Relaxed point defects in Rh2Se9Cl6 (I41/a)

Each is one defect in a periodic cell, named by the atoms that it adds and removes. Nearby atoms may have rearranged, and its site needn't be the most stable one. Unless it was free, the lattice is the bulk crystal's, which may come from another functional.

Se in place of one Cl atom (Cl23Rh8Se37, charge -1), loosely relaxed in r2SCAN+rVV10:
68
Lattice="-12.2126 0 0 0 -12.2126 0 -6.1063 -6.1063 11.7714" pbc="T T T"
Se -6.09 -9.199 0.209
Se -0.366 -4.021 0.514
Se -11.743 -1.814 0.553
Se -10.46 -5.091 0.893
Cl -3.535 -4.345 1.016
Se -2.324 -0.826 1.031
Cl -8.484 -1.836 1.177
Se -4.588 -12.584 1.505
Cl -7.668 -5.931 1.5
Se -7.861 -9.239 1.764
Se -4.324 -9.177 1.775
Cl -1.518 -6.752 2.132
Cl -10.542 -11.543 2.183
Rh -1.706 -4.377 2.504
Rh -10.404 -1.698 2.562
Se -7.056 -11.303 2.913
Se -5.114 -7.071 2.878
Se -10.074 -4.026 2.962
Se -2.15 -2.08 3.028
Rh -4.746 -10.902 3.348
Rh -7.441 -7.469 3.314
Cl -2.385 -10.702 3.747
Cl -9.811 -7.633 3.676
Se -12.223 -13.48 4.041
Se -12.161 -4.791 4.073
Cl -3.266 -4.666 4.321
Cl -8.888 -13.691 4.445
Cl -7.349 -5.62 4.79
Cl -4.824 -12.718 4.863
Se -8.152 -10.98 4.989
Se -4.057 -7.366 4.973
Se -7.267 -8.769 5.34
Se -4.969 -9.529 5.397
Se -12.213 -3.013 5.624
Se -6.065 -15.273 6.044
Se -11.06 -9.563 6.475
Se -13.365 -8.756 6.48
Se -10.161 -7.372 6.82
Se -14.267 -10.943 6.852
Cl -10.979 -12.69 6.965
Cl -13.439 -5.605 6.99
Cl -15.005 -13.694 7.414
Cl -9.382 -4.63 7.361
Se -6.154 -13.506 7.61
Se -6.032 -4.838 7.588
Cl -8.492 -10.725 8.13
Cl -15.92 -7.586 8.121
Rh -10.861 -10.879 8.481
Rh -13.557 -7.438 8.482
Se -16.184 -16.241 8.732
Se -8.213 -14.317 8.742
Se -13.186 -11.275 8.929
Se -11.227 -7.052 8.904
Rh -7.801 -16.652 9.148
Rh -16.604 -13.925 9.181
Cl -7.63 -6.813 9.421
Cl -16.777 -11.557 9.519
Se -13.986 -9.202 10.049
Se -10.422 -9.114 10.039
Cl -10.645 -12.474 10.25
Cl -13.762 -5.869 10.276
Cl -9.628 -16.585 10.655
Cl -14.793 -14.026 10.697
Se -16.512 -17.351 10.785
Se -7.887 -13.248 10.833
Se -6.494 -16.487 11.162
Se -17.921 -14.159 11.185
Se -12.204 -9.152 11.6

Se in place of one Cl atom (Cl23Rh8Se37, charge -3), loosely relaxed in r2SCAN+rVV10:
68
Lattice="-12.2126 0 0 0 -12.2126 0 -6.1063 -6.1063 11.7714" pbc="T T T"
Se -6.065 -9.176 0.129
Se -0.397 -4.226 0.548
Se -11.798 -1.921 0.509
Se -1.805 -1.047 0.83
Se -10.416 -5.122 0.912
Cl -3.528 -4.293 1.071
Cl -8.652 -1.874 1.114
Cl -4.529 -12.481 1.407
Cl -7.678 -5.854 1.416
Se -7.834 -9.213 1.691
Se -4.332 -9.083 1.722
Se -10.617 -11.432 2.157
Cl -1.521 -6.774 2.241
Rh -10.535 -1.693 2.535
Rh -1.704 -4.401 2.565
Se -7.072 -11.255 2.823
Se -5.117 -7.059 2.835
Se -10.112 -4.076 3.011
Se -2.123 -2.072 2.951
Rh -4.749 -10.925 3.215
Rh -7.442 -7.408 3.215
Cl -2.36 -10.825 3.547
Cl -9.838 -7.573 3.535
Se -12.283 -13.462 4.088
Se -12.169 -4.817 4.157
Cl -8.999 -13.622 4.344
Cl -3.25 -4.648 4.361
Cl -4.959 -12.792 4.664
Cl -7.279 -5.576 4.72
Se -8.379 -10.721 4.886
Se -3.749 -7.646 4.925
Se -4.936 -9.658 5.242
Se -7.245 -8.677 5.233
Se -12.234 -3.013 5.673
Se -6.19 -15.274 6.11
Se -10.765 -9.745 6.391
Se -13.723 -8.503 6.44
Se -14.297 -10.79 6.804
Se -10.179 -7.481 6.784
Cl -10.845 -12.743 7.032
Cl -13.603 -5.502 7.114
Cl -15.1 -13.65 7.378
Cl -9.318 -4.569 7.371
Se -6.169 -13.505 7.66
Se -5.984 -4.794 7.728
Rh -10.722 -10.881 8.516
Cl -8.334 -10.795 8.456
Cl -16.13 -7.438 8.601
Rh -13.744 -7.381 8.572
Se -16.244 -16.271 8.817
Se -8.235 -14.299 8.815
Se -13.097 -11.224 8.764
Se -11.366 -7.053 8.755
Rh -7.828 -16.617 9.234
Rh -16.615 -13.917 9.199
Cl -16.777 -11.514 9.621
Cl -7.661 -6.783 9.575
Se -14.001 -9.25 10.012
Se -10.449 -9.037 9.989
Cl -10.699 -12.448 10.369
Cl -13.668 -5.866 10.46
Cl -9.735 -16.543 10.641
Cl -14.752 -14.042 10.639
Se -7.903 -13.24 10.894
Se -17.915 -14.149 11.209
Se -6.631 -16.385 11.33
Se -12.214 -9.168 11.541
Se -16.623 -17.346 11.552

Se in place of one Cl atom (Cl23Rh8Se37, charge +2, atomic moments summing to 0.7 μB), loosely relaxed in r2SCAN+rVV10:
68
Lattice="-12.2126 0 0 0 -12.2126 0 -6.1063 -6.1063 11.7714" pbc="T T T"
Se -6.265 -8.714 0.124
Se -0.36 -4.274 0.649
Se -11.626 -2.032 0.624
Se -1.657 -1.135 0.94
Se -10.379 -5.17 0.989
Se -4.302 -12.171 1.072
Cl -3.495 -4.252 1.167
Cl -8.472 -1.871 1.152
Se -4.417 -8.687 1.615
Cl -7.682 -5.705 1.645
Se -7.981 -8.939 1.721
Cl -10.538 -11.619 2.191
Cl -1.56 -6.782 2.281
Se -7.153 -11.065 2.61
Rh -10.333 -1.769 2.607
Rh -1.652 -4.425 2.665
Rh -4.751 -10.653 2.885
Se -5.215 -6.802 2.987
Se -10.029 -4.1 3.078
Se -1.942 -2.091 3.09
Cl -4.975 -13.136 3.215
Rh -7.51 -7.328 3.41
Cl -2.435 -10.565 3.456
Cl -9.868 -7.605 3.732
Se -12.078 -13.526 4.169
Se -12.099 -4.865 4.215
Cl -8.775 -13.709 4.391
Cl -3.233 -4.613 4.466
Se -8.043 -10.976 4.813
Se -4.017 -7.329 4.945
Cl -7.483 -5.611 5.016
Se -4.916 -9.562 5.111
Se -7.199 -8.779 5.305
Se -12.118 -3.066 5.757
Se -6.336 -15.39 6.202
Se -11.077 -9.601 6.454
Se -13.371 -8.746 6.483
Se -14.326 -10.9 6.85
Se -10.144 -7.434 6.858
Cl -10.965 -12.795 6.978
Cl -13.426 -5.61 7.045
Cl -15.38 -13.581 7.251
Se -6.33 -13.577 7.711
Cl -9.446 -4.729 7.653
Se -6.127 -4.893 7.799
Cl -8.509 -10.821 8.001
Cl -15.91 -7.594 8.137
Rh -10.862 -10.946 8.431
Rh -13.549 -7.464 8.508
Se -16.247 -16.208 8.8
Se -8.325 -14.401 8.925
Se -13.193 -11.307 8.871
Se -11.222 -7.122 8.935
Rh -16.723 -13.89 9.213
Rh -7.84 -16.735 9.406
Cl -16.944 -11.54 9.578
Cl -7.624 -6.873 9.721
Se -10.423 -9.199 9.997
Se -13.979 -9.25 10.053
Cl -10.649 -12.459 10.286
Cl -13.76 -5.877 10.303
Cl -14.822 -13.858 10.614
Se -16.437 -17.296 10.899
Cl -9.792 -16.747 10.969
Se -7.944 -13.267 10.953
Se -17.943 -14.122 11.274
Se -6.437 -16.452 11.355
Se -12.177 -9.237 11.59

Cl in place of one Rh atom (Cl25Rh7Se36, charge +2), loosely relaxed in r2SCAN+rVV10:
68
Lattice="-12.2126 0 0 0 -12.2126 0 -6.1063 -6.1063 11.7714" pbc="T T T"
Se -6.084 -9.115 0.159
Se -12.504 -4.125 0.579
Se -11.751 -1.806 0.611
Se -1.748 -0.906 0.836
Se -10.321 -5.013 1.048
Cl -3.429 -4.277 1.026
Cl -7.65 -5.807 1.427
Cl -8.671 -1.656 1.371
Cl -4.502 -12.387 1.476
Se -7.846 -9.181 1.705
Se -4.285 -9.067 1.685
Cl -1.44 -6.703 2.251
Cl -10.82 -11.427 2.382
Rh -1.64 -4.339 2.553
Rh -10.602 -1.577 2.717
Se -7.021 -11.213 2.843
Se -5.059 -7.003 2.818
Se -2.201 -1.994 2.886
Se -10.032 -3.86 3.105
Rh -7.401 -7.367 3.232
Rh -4.699 -10.822 3.269
Cl -2.321 -10.65 3.625
Cl -9.755 -7.455 3.652
Se -12.47 -13.355 4.119
Se -12.079 -4.825 4.112
Cl -3.197 -4.516 4.373
Cl -9.277 -13.503 4.701
Cl -7.207 -5.508 4.674
Cl -4.863 -12.647 4.762
Se -8.121 -10.827 4.891
Se -3.98 -7.356 4.902
Se -7.21 -8.636 5.246
Se -4.934 -9.499 5.267
Se -12.926 -3.087 5.671
Se -6.047 -15.273 6.078
Se -14.344 -10.788 6.523
Se -10.788 -9.595 6.494
Se -13.207 -8.731 6.477
Se -10.046 -7.409 6.749
Cl -13.448 -5.641 6.935
Cl -11.511 -14.789 7.155
Cl -15.032 -13.689 7.208
Cl -9.169 -4.8 7.317
Se -5.931 -4.843 7.617
Se -6.151 -13.545 7.67
Cl -9.005 -10.544 7.75
Cl -15.847 -7.631 8.157
Rh -13.492 -7.429 8.494
Cl -11.846 -11.456 8.637
Se -16.09 -16.235 8.767
Se -8.173 -14.4 8.825
Se -14.011 -11.337 8.832
Se -11.164 -6.95 8.876
Rh -16.497 -13.916 9.142
Rh -7.705 -16.717 9.193
Cl -16.668 -11.496 9.427
Cl -7.49 -6.875 9.527
Se -13.972 -9.069 10.134
Cl -13.661 -5.876 10.299
Se -10.225 -8.507 10.4
Cl -14.579 -13.978 10.515
Cl -9.56 -16.697 10.644
Cl -10.33 -12.988 10.732
Se -16.446 -17.315 10.831
Se -7.971 -13.312 10.931
Se -6.39 -16.36 11.184
Se -17.754 -14.106 11.168
Se -12.118 -9.373 11.488

Cl in place of one Rh atom (Cl25Rh7Se36, charge +4), relaxed in r2SCAN+rVV10:
68
Lattice="-12.2126 0 0 0 -12.2126 0 -6.1063 -6.1063 11.7714" pbc="T T T"
Se -5.669 -9.539 0.22
Se -12.414 -4.186 0.513
Se -11.663 -1.855 0.522
Se -1.653 -0.992 0.674
Cl -3.386 -4.379 0.851
Se -10.243 -5.037 1.085
Cl -4.536 -12.154 1.431
Cl -8.631 -1.594 1.378
Cl -7.549 -5.798 1.457
Se -7.7 -9.197 1.729
Se -4.011 -9.052 1.941
Cl -1.426 -6.75 2.163
Cl -10.835 -11.417 2.278
Rh -1.623 -4.388 2.429
Se -2.186 -2.038 2.732
Rh -10.599 -1.551 2.664
Se -6.936 -11.227 2.942
Se -4.946 -6.969 2.879
Se -10.034 -3.829 3.118
Rh -7.275 -7.383 3.217
Rh -4.602 -10.796 3.424
Cl -9.635 -7.534 3.601
Cl -2.23 -10.698 3.793
Se -12.51 -13.379 4.021
Se -12.105 -4.831 4.04
Cl -3.184 -4.513 4.259
Cl -9.321 -13.404 4.661
Cl -7.186 -5.543 4.674
Cl -4.778 -12.708 4.77
Se -8.095 -10.793 4.937
Se -3.909 -7.338 5.01
Se -7.142 -8.618 5.279
Se -4.868 -9.481 5.422
Se -12.981 -3.105 5.592
Se -5.998 -15.295 5.96
Se -10.739 -9.635 6.583
Se -13.189 -8.794 6.604
Se -14.279 -10.875 6.735
Se -10.056 -7.43 6.721
Cl -13.498 -5.659 6.884
Cl -11.527 -14.778 7.037
Cl -9.173 -4.762 7.2
Cl -15.002 -13.718 7.375
Se -6.15 -13.495 7.472
Se -5.941 -4.817 7.562
Cl -8.99 -10.512 7.867
Cl -15.869 -7.587 8.182
Rh -13.513 -7.385 8.522
Se -8.217 -14.334 8.574
Se -16.183 -16.171 8.794
Se -11.189 -6.876 8.835
Cl -11.783 -11.49 8.953
Rh -7.75 -16.634 9.077
Rh -16.65 -13.839 9.124
Se -13.997 -11.339 9.059
Cl -16.688 -11.416 9.335
Cl -7.531 -6.774 9.438
Se -13.983 -8.972 10.221
Cl -13.725 -5.727 10.267
Se -10.26 -8.39 10.415
Cl -9.63 -16.618 10.521
Se -7.945 -13.125 10.578
Cl -14.949 -13.931 10.769
Se -16.562 -17.191 10.894
Cl -11.668 -13.749 11.018
Se -6.537 -16.321 11.142
Se -5.798 -13.961 11.078
Se -12.131 -9.199 11.589

Cl in place of one Rh atom (Cl25Rh7Se36, charge -2), loosely relaxed in r2SCAN+rVV10:
68
Lattice="-12.2126 0 0 0 -12.2126 0 -6.1063 -6.1063 11.7714" pbc="T T T"
Se -6.117 -9.235 0.153
Se -0.381 -4.049 0.534
Se -11.789 -1.731 0.737
Se -10.407 -4.943 0.857
Cl -3.51 -4.04 1.05
Cl -8.663 -1.715 1.236
Se -1.748 -0.844 1.158
Cl -7.61 -5.849 1.279
Cl -4.568 -12.422 1.608
Se -7.884 -9.215 1.714
Se -4.367 -9.143 1.72
Cl -1.655 -6.685 2.092
Cl -10.681 -11.461 2.437
Rh -1.684 -4.332 2.53
Se -5.101 -6.997 2.746
Rh -10.483 -1.631 2.738
Se -7.2 -11.171 2.964
Se -10.104 -3.986 3.023
Rh -7.432 -7.336 3.157
Se -2.066 -2.05 3.15
Rh -4.837 -10.825 3.347
Cl -9.792 -7.397 3.349
Cl -2.449 -10.734 3.74
Se -12.106 -4.886 4.036
Cl -3.259 -4.573 4.315
Se -12.201 -13.565 4.386
Cl -9.02 -13.584 4.625
Cl -7.269 -5.431 4.566
Cl -5.021 -12.634 4.849
Se -4.005 -7.307 4.812
Se -8.166 -10.712 5.253
Se -5.003 -9.422 5.286
Se -7.271 -8.503 5.281
Se -11.366 -9.27 5.571
Se -12.112 -3.166 5.905
Se -6.119 -15.231 6.112
Se -13.591 -8.84 6.362
Se -10.335 -7.357 6.395
Se -14.232 -11.155 6.696
Cl -13.621 -5.762 6.867
Cl -15.151 -13.833 7.202
Cl -9.207 -4.706 7.353
Se -6.002 -4.838 7.6
Se -6.189 -13.515 7.736
Cl -8.445 -10.425 7.785
Cl -11.787 -13.992 7.877
Cl -15.969 -7.754 8.181
Rh -13.584 -7.568 8.397
Cl -11.229 -10.902 8.45
Se -11.248 -6.977 8.628
Se -16.129 -16.292 8.737
Se -13.258 -11.543 8.824
Se -8.221 -14.367 8.862
Rh -7.729 -16.697 9.211
Rh -16.534 -13.98 9.167
Cl -16.556 -11.607 9.547
Cl -7.497 -6.867 9.48
Se -13.842 -9.305 10.011
Cl -13.725 -5.978 10.195
Se -10.22 -8.313 10.364
Cl -14.578 -14.141 10.477
Cl -9.564 -16.728 10.696
Se -16.451 -17.422 10.774
Cl -10.369 -12.928 10.929
Se -7.989 -13.326 11.01
Se -6.379 -16.422 11.196
Se -17.758 -14.167 11.226
Se -12.121 -9.093 11.538

Cl in place of one Rh atom (Cl25Rh7Se36, charge -4), loosely relaxed in r2SCAN+rVV10:
68
Lattice="-12.2126 0 0 0 -12.2126 0 -6.1063 -6.1063 11.7714" pbc="T T T"
Se -6.169 -9.056 0.102
Se -11.87 -1.942 0.621
Se -0.524 -4.22 0.654
Se -10.517 -5.125 0.916
Se -1.85 -1.013 1.008
Cl -8.679 -1.922 1.165
Cl -4.499 -12.465 1.378
Cl -7.805 -5.86 1.416
Cl -3.725 -4.14 1.374
Se -7.936 -9.246 1.654
Se -4.404 -9.05 1.666
Cl -10.665 -11.594 2.201
Cl -1.728 -6.763 2.218
Rh -10.538 -1.757 2.608
Se -7.11 -11.27 2.726
Rh -1.78 -4.412 2.694
Se -5.248 -7.04 2.857
Se -10.181 -4.097 3.035
Se -2.116 -2.081 3.123
Rh -4.789 -10.852 3.173
Rh -7.565 -7.503 3.232
Cl -9.928 -7.684 3.519
Cl -2.418 -10.652 3.556
Se -12.249 -13.502 4.214
Se -12.159 -4.848 4.184
Cl -9.022 -13.757 4.46
Cl -4.94 -12.721 4.636
Cl -3.228 -4.652 4.583
Cl -7.468 -5.672 4.761
Se -8.188 -11.041 4.922
Se -4.149 -7.425 4.915
Se -5.054 -9.615 5.222
Se -7.373 -8.805 5.255
Se -12.138 -15.14 5.902
Se -6.241 -15.304 6.117
Se -13.349 -8.643 6.399
Se -11.171 -9.681 6.518
Se -14.392 -10.793 6.849
Se -10.152 -7.623 6.8
Cl -13.159 -5.419 7.174
Cl -15.292 -13.74 7.267
Cl -8.964 -11.185 7.397
Cl -9.391 -4.68 7.431
Cl -11.77 -13.337 7.484
Se -6.261 -13.513 7.665
Se -6.146 -4.861 7.666
Cl -6.297 -9.115 7.93
Cl -15.793 -7.318 7.963
Rh -13.485 -7.379 8.477
Se -16.264 -16.266 8.757
Se -8.333 -14.281 8.789
Se -13.305 -11.214 8.84
Se -11.112 -7.181 8.971
Rh -16.687 -13.96 9.188
Rh -7.878 -16.598 9.252
Cl -16.928 -11.626 9.616
Cl -7.732 -6.701 9.771
Se -14.058 -9.216 9.945
Se -10.517 -9.273 9.969
Cl -13.803 -5.902 10.364
Cl -14.774 -14.057 10.561
Cl -10.485 -12.546 10.615
Cl -9.759 -16.452 10.658
Se -16.565 -17.358 10.831
Se -8.147 -13.218 10.906
Se -6.535 -16.384 11.242
Se -17.967 -14.118 11.221
Se -12.239 -9.22 11.509

Cl in place of one Rh atom (Cl25Rh7Se36, charge +3, atomic moments summing to 0.7 μB), loosely relaxed in r2SCAN+rVV10:
68
Lattice="-12.2126 0 0 0 -12.2126 0 -6.1063 -6.1063 11.7714" pbc="T T T"
Se -5.693 -9.575 0.234
Se -12.413 -4.204 0.494
Se -11.652 -1.874 0.504
Se -1.647 -1.024 0.621
Cl -3.392 -4.376 0.845
Se -10.243 -5.058 1.073
Cl -4.516 -12.178 1.44
Cl -8.629 -1.615 1.37
Cl -7.552 -5.812 1.477
Se -7.732 -9.209 1.739
Se -4.029 -9.064 1.94
Cl -1.443 -6.768 2.154
Cl -10.82 -11.432 2.265
Rh -1.625 -4.401 2.408
Se -2.181 -2.047 2.697
Rh -10.599 -1.566 2.653
Se -4.975 -6.991 2.889
Se -6.963 -11.215 2.957
Se -10.051 -3.846 3.106
Rh -7.301 -7.407 3.236
Rh -4.614 -10.809 3.419
Cl -9.665 -7.593 3.553
Cl -2.238 -10.709 3.771
Se -12.519 -13.391 4.005
Se -12.12 -4.847 4.031
Cl -3.189 -4.5 4.241
Cl -9.324 -13.456 4.657
Cl -7.224 -5.574 4.706
Cl -4.779 -12.725 4.764
Se -8.105 -10.821 5.008
Se -3.919 -7.358 5.006
Se -7.163 -8.644 5.305
Se -4.877 -9.495 5.422
Se -13.002 -3.113 5.579
Se -5.985 -15.287 5.983
Se -10.857 -9.589 6.635
Se -13.208 -8.74 6.552
Se -14.235 -10.886 6.73
Se -10.078 -7.411 6.781
Cl -13.556 -5.601 6.875
Cl -11.538 -14.777 7.023
Cl -9.143 -4.712 7.242
Cl -14.989 -13.72 7.368
Se -6.147 -13.481 7.486
Se -5.916 -4.806 7.585
Cl -8.809 -10.62 7.761
Cl -15.901 -7.579 8.152
Rh -13.545 -7.346 8.492
Se -8.218 -14.298 8.598
Se -16.151 -16.16 8.799
Se -11.221 -6.8 8.834
Cl -11.712 -11.535 9.039
Se -13.925 -11.332 9.048
Rh -7.711 -16.589 9.105
Rh -16.637 -13.83 9.123
Cl -16.674 -11.412 9.339
Cl -7.469 -6.734 9.454
Se -13.967 -8.963 10.171
Se -10.295 -8.418 10.336
Cl -13.741 -5.703 10.273
Cl -9.568 -16.605 10.581
Se -7.938 -13.101 10.6
Cl -14.954 -13.922 10.782
Se -16.534 -17.176 10.903
Cl -11.687 -13.795 11.004
Se -5.788 -13.935 11.078
Se -6.506 -16.3 11.179
Se -12.163 -9.015 11.614

Cl in place of one Rh atom (Cl25Rh7Se36, charge +1, atomic moments summing to 0.7 μB), loosely relaxed in r2SCAN+rVV10:
68
Lattice="-12.2126 0 0 0 -12.2126 0 -6.1063 -6.1063 11.7714" pbc="T T T"
Se -6.087 -9.08 0.176
Se -0.342 -4.14 0.547
Se -11.764 -1.824 0.581
Se -1.757 -0.927 0.78
Se -10.371 -5.028 1.027
Cl -3.506 -4.188 1.086
Cl -8.696 -1.67 1.329
Cl -7.696 -5.805 1.441
Cl -4.522 -12.364 1.471
Se -7.858 -9.188 1.718
Se -4.31 -9.051 1.72
Cl -1.541 -6.701 2.237
Cl -10.809 -11.43 2.367
Rh -1.672 -4.331 2.541
Rh -10.616 -1.577 2.689
Se -7.065 -11.22 2.847
Se -5.087 -6.979 2.838
Se -2.212 -1.979 2.854
Se -10.08 -3.866 3.08
Rh -7.425 -7.371 3.239
Rh -4.737 -10.817 3.277
Cl -2.349 -10.662 3.594
Cl -9.785 -7.481 3.606
Se -12.482 -13.367 4.104
Se -12.112 -4.841 4.089
Cl -3.206 -4.451 4.388
Cl -9.278 -13.533 4.668
Cl -4.895 -12.665 4.747
Cl -7.251 -5.52 4.699
Se -8.138 -10.851 4.943
Se -4.023 -7.365 4.922
Se -4.954 -9.512 5.292
Se -7.238 -8.655 5.251
Se -12.954 -3.102 5.66
Se -6.053 -15.264 6.11
Se -13.213 -8.706 6.414
Se -14.312 -10.816 6.502
Se -10.861 -9.554 6.541
Se -10.072 -7.38 6.764
Cl -13.519 -5.616 6.903
Cl -11.474 -14.821 7.112
Cl -15.03 -13.724 7.165
Cl -9.105 -4.746 7.384
Se -5.894 -4.838 7.639
Se -6.125 -13.519 7.686
Cl -8.835 -10.616 7.704
Cl -15.874 -7.648 8.116
Rh -13.511 -7.421 8.447
Cl -11.795 -11.594 8.698
Se -16.049 -16.253 8.786
Se -13.952 -11.368 8.799
Se -8.127 -14.371 8.876
Se -11.19 -6.873 8.855
Rh -16.462 -13.931 9.136
Rh -7.631 -16.682 9.243
Cl -16.657 -11.515 9.445
Cl -7.419 -6.848 9.538
Se -13.962 -9.092 10.062
Se -10.275 -8.539 10.301
Cl -13.66 -5.872 10.276
Cl -14.51 -14.004 10.47
Cl -9.472 -16.688 10.716
Se -16.378 -17.34 10.854
Cl -10.249 -13.014 10.866
Se -7.885 -13.305 10.994
Se -6.308 -16.351 11.233
Se -17.657 -14.11 11.199
Se -12.16 -9.22 11.508

Cl in place of one Rh atom (Cl25Rh7Se36, charge -1, atomic moments summing to 0.7 μB), loosely relaxed in r2SCAN+rVV10:
68
Lattice="-12.2126 0 0 0 -12.2126 0 -6.1063 -6.1063 11.7714" pbc="T T T"
Se -6.14 -9.218 0.17
Se -0.375 -4.049 0.529
Se -11.797 -1.727 0.708
Se -10.401 -4.94 0.857
Cl -3.493 -4.085 0.999
Se -1.759 -0.831 1.131
Cl -8.652 -1.704 1.23
Cl -7.628 -5.843 1.309
Cl -4.586 -12.435 1.603
Se -7.906 -9.206 1.728
Se -4.378 -9.143 1.727
Cl -1.629 -6.679 2.109
Cl -10.689 -11.451 2.418
Rh -1.689 -4.323 2.527
Rh -10.498 -1.618 2.716
Se -5.1 -7.001 2.76
Se -7.2 -11.164 2.98
Se -10.106 -3.963 3.014
Se -2.081 -2.037 3.125
Rh -7.43 -7.34 3.187
Rh -4.84 -10.837 3.347
Cl -9.791 -7.378 3.415
Cl -2.461 -10.745 3.763
Se -12.124 -4.848 4.043
Se -12.226 -13.535 4.344
Cl -3.27 -4.568 4.306
Cl -9.058 -13.564 4.621
Cl -7.272 -5.436 4.594
Cl -5.039 -12.644 4.841
Se -4.009 -7.306 4.833
Se -8.167 -10.714 5.227
Se -4.997 -9.433 5.283
Se -7.256 -8.511 5.301
Se -11.259 -9.291 5.708
Se -12.21 -3.14 5.855
Se -6.137 -15.22 6.106
Se -13.524 -8.852 6.365
Se -10.267 -7.343 6.431
Se -14.193 -11.156 6.688
Cl -13.58 -5.751 6.893
Cl -15.17 -13.78 7.195
Cl -9.274 -4.679 7.367
Se -6.026 -4.829 7.588
Se -6.202 -13.509 7.738
Cl -11.877 -13.874 7.847
Cl -8.425 -10.4 7.839
Cl -15.922 -7.76 8.147
Rh -13.55 -7.575 8.405
Cl -11.129 -10.905 8.466
Se -16.147 -16.276 8.711
Se -11.242 -6.975 8.665
Se -13.155 -11.585 8.801
Se -8.22 -14.367 8.877
Rh -7.759 -16.709 9.205
Rh -16.536 -13.964 9.159
Cl -7.563 -6.881 9.449
Cl -16.551 -11.6 9.549
Se -13.856 -9.34 9.972
Cl -13.708 -6.018 10.22
Se -10.23 -8.327 10.36
Cl -14.575 -14.13 10.461
Se -16.46 -17.42 10.742
Cl -9.572 -16.739 10.713
Cl -10.383 -12.98 10.917
Se -7.984 -13.356 11.029
Se -6.389 -16.438 11.174
Se -17.763 -14.173 11.213
Se -12.075 -9.256 11.486

Cl in place of one Rh atom (Cl25Rh7Se36, charge -3, atomic moments summing to 0.7 μB), loosely relaxed in r2SCAN+rVV10:
68
Lattice="-12.2126 0 0 0 -12.2126 0 -6.1063 -6.1063 11.7714" pbc="T T T"
Se -6.173 -9.118 0.114
Se -0.506 -4.219 0.634
Se -11.878 -1.931 0.6
Se -10.501 -5.107 0.948
Se -1.862 -1.016 0.958
Cl -8.713 -1.881 1.15
Cl -3.689 -4.193 1.293
Cl -4.55 -12.486 1.417
Cl -7.797 -5.856 1.405
Se -7.934 -9.233 1.683
Se -4.403 -9.072 1.666
Cl -10.704 -11.556 2.192
Cl -1.682 -6.756 2.247
Rh -10.568 -1.711 2.605
Rh -1.779 -4.394 2.667
Se -7.123 -11.262 2.795
Se -5.235 -7.028 2.828
Se -10.176 -4.039 3.052
Se -2.155 -2.062 3.072
Rh -4.795 -10.856 3.2
Rh -7.55 -7.46 3.236
Cl -2.428 -10.679 3.564
Cl -9.91 -7.639 3.569
Se -12.304 -13.469 4.185
Se -12.188 -4.817 4.197
Cl -9.076 -13.665 4.468
Cl -3.27 -4.607 4.528
Cl -4.956 -12.7 4.693
Cl -7.432 -5.616 4.738
Se -8.213 -10.937 4.918
Se -4.12 -7.387 4.877
Se -4.996 -9.584 5.229
Se -7.308 -8.745 5.271
Se -12.208 -15.171 5.812
Se -6.213 -15.244 6.134
Se -13.472 -8.68 6.44
Se -11.236 -9.709 6.466
Se -10.262 -7.623 6.695
Se -14.399 -10.863 6.922
Cl -13.258 -5.474 7.142
Cl -15.243 -13.709 7.306
Cl -11.723 -13.14 7.398
Cl -9.411 -4.705 7.412
Cl -9.093 -10.872 7.518
Se -6.136 -4.837 7.643
Se -6.246 -13.486 7.718
Cl -6.251 -9.449 7.987
Cl -15.87 -7.377 8.055
Rh -13.541 -7.411 8.5
Se -16.249 -16.283 8.746
Se -8.325 -14.3 8.804
Se -13.051 -11.267 8.758
Se -11.156 -7.219 8.906
Rh -7.877 -16.63 9.225
Rh -16.655 -13.974 9.217
Cl -7.677 -6.758 9.635
Cl -16.756 -11.658 9.751
Se -14.018 -9.29 9.934
Se -10.496 -9.255 10.001
Cl -13.783 -5.916 10.369
Cl -14.727 -14.119 10.56
Cl -10.497 -12.641 10.643
Cl -9.737 -16.561 10.669
Se -16.561 -17.37 10.818
Se -8.127 -13.246 10.922
Se -6.531 -16.413 11.217
Se -17.947 -14.152 11.245
Se -12.253 -9.197 11.519

Cl in place of one Se atom (Cl25Rh8Se35, charge +1), loosely relaxed in r2SCAN+rVV10:
68
Lattice="-12.2126 0 0 0 -12.2126 0 -6.1063 -6.1063 11.7714" pbc="T T T"
Se -6.087 -9.161 0.19
Se -11.848 -1.893 0.543
Se -0.373 -4.22 0.557
Se -10.389 -5.093 0.937
Se -1.832 -1.018 0.923
Cl -3.496 -4.386 1.028
Cl -8.706 -1.718 1.05
Cl -4.549 -12.429 1.504
Cl -7.656 -5.861 1.507
Se -7.866 -9.203 1.742
Se -4.331 -9.098 1.754
Cl -10.74 -11.516 2.194
Cl -1.498 -6.799 2.217
Rh -10.538 -1.666 2.544
Rh -1.692 -4.436 2.551
Se -7.067 -11.277 2.872
Se -5.139 -7.014 2.871
Se -10.081 -3.981 2.995
Se -2.144 -2.119 2.985
Rh -4.753 -10.876 3.312
Rh -7.449 -7.427 3.304
Cl -2.389 -10.728 3.691
Cl -9.816 -7.588 3.675
Se -12.304 -13.489 4.116
Se -12.136 -4.81 4.128
Cl -8.978 -13.624 4.34
Cl -3.269 -4.668 4.339
Cl -4.869 -12.715 4.794
Cl -7.351 -5.604 4.81
Se -8.198 -10.926 4.908
Se -4.022 -7.377 4.913
Se -4.953 -9.556 5.307
Se -7.264 -8.747 5.3
Se -12.222 -3.035 5.676
Se -6.118 -15.26 6.059
Se -11.091 -9.548 6.463
Se -13.373 -8.752 6.461
Se -14.265 -10.96 6.783
Se -10.194 -7.337 6.773
Cl -10.822 -12.599 6.939
Cl -13.663 -5.699 6.944
Cl -15.031 -13.668 7.412
Cl -9.409 -4.629 7.398
Se -6.186 -13.488 7.623
Se -6.058 -4.806 7.627
Rh -10.936 -10.853 8.509
Cl -8.542 -10.184 8.541
Rh -13.522 -7.444 8.506
Cl -15.915 -8.18 8.591
Se -16.212 -16.205 8.768
Se -8.251 -14.293 8.755
Se -13.252 -11.284 8.889
Se -11.209 -7.016 8.877
Rh -7.833 -16.615 9.188
Rh -16.625 -13.881 9.191
Cl -16.768 -11.517 9.523
Cl -7.687 -6.769 9.527
Se -10.342 -9.161 10.021
Se -14.111 -9.134 10.03
Cl -10.743 -12.455 10.256
Cl -13.713 -5.847 10.258
Cl -9.673 -16.529 10.672
Cl -14.817 -13.977 10.709
Se -16.554 -17.296 10.837
Se -7.919 -13.208 10.829
Se -6.527 -16.414 11.2
Se -17.945 -14.094 11.188
Cl -12.21 -9.136 11.501
